Relaxed crystal structures

CaO6 (Ccce), relaxed in r2SCAN:
{"group": "Ccce", "origin": 1, "cell": {"a": 5.454, "b": 11.448, "c": 5.463}, "sites": [["Ca", "4a", 0, 0, 0], ["O", "8f", 0, 0.3273, 0], ["O", "16i", 0.1463, 0.3901, 0.146]]}

KO2 (Immm), relaxed in HSE06:
{"group": "Immm", "cell": {"a": 3.764, "b": 4.136, "c": 6.858}, "sites": [["K", "2a", 0, 0, 0], ["O", "4i", 0, 0, 0.404]]}

KO3 (Imm2), relaxed in HSE06:
{"group": "Imm2", "cell": {"a": 4.216, "b": 5.705, "c": 6.375}, "sites": [["K", "2a", 0, 0, 0], ["O", "2a", 0, 0, 0.5215], ["O", "4d", 0, 0.1941, 0.4083]]}
